Relaxed crystal structures

Ti3Co4Cu (R-3m), relaxed in PBEsol:
{"group": "R-3m", "cell": {"a": 4.075, "c": 19.986}, "sites": [["Ti", "3a", 0, 0, 0], ["Ti", "6c", 0, 0, 0.2419], ["Co", "6c", 0, 0, 0.1192], ["Co", "6c", 0, 0, 0.372], ["Cu", "3b", 0, 0, 0.5]]}
